Relaxed point defects in SmLa3Ni4 (Pm)

Each is one defect in a periodic cell, named by the atoms that it adds and removes. Nearby atoms may have rearranged, and its site needn't be the most stable one. Unless it was free, the lattice is the bulk crystal's, which may come from another functional.

One interstitial H atom (HLa12Ni16Sm4), relaxed in r2SCAN with the lattice free:
33
Lattice="-5.3806 0 7.2677 -5.4528 0 -7.3641 5.4167 -8.9466 0.0482" pbc="T T T"
Ni -0.121 -6.688 -5.305
Ni -1.327 -8.941 -4.747
Ni -1.3 -4.454 -4.739
La -4.081 -4.435 -3.682
La -4.081 -0.044 -3.682
La -6.824 -2.24 -2.704
La -1.385 -6.72 -2.625
La -1.333 -2.24 -2.561
Ni -4.118 -6.685 -1.595
Ni -4.106 -2.24 -1.571
Ni 1.299 -6.741 -1.547
Ni -2.77 -8.935 -1.057
Ni -2.774 -4.49 -1.05
Ni 2.643 -8.936 -1.002
Sm -5.443 -4.467 -0.057
Sm -5.443 -0.012 -0.057
Sm -5.46 -8.848 -0.049
Sm -0.043 -4.578 0
H 0.227 -2.24 0.101
La -8.181 -2.24 0.901
La -2.756 -6.73 0.981
La 2.661 -6.696 1.029
La -2.737 -2.24 0.975
Ni -0.078 -2.24 1.839
Ni -0.085 -6.738 2.011
Ni -5.509 -2.24 1.956
Ni -6.681 -0.025 2.529
Ni -1.291 -4.486 2.569
La -4.051 -4.485 3.622
La 1.366 -8.941 3.67
La -1.348 -6.706 4.691
Ni -4.153 -2.24 5.827
Ni -2.734 -4.492 6.259
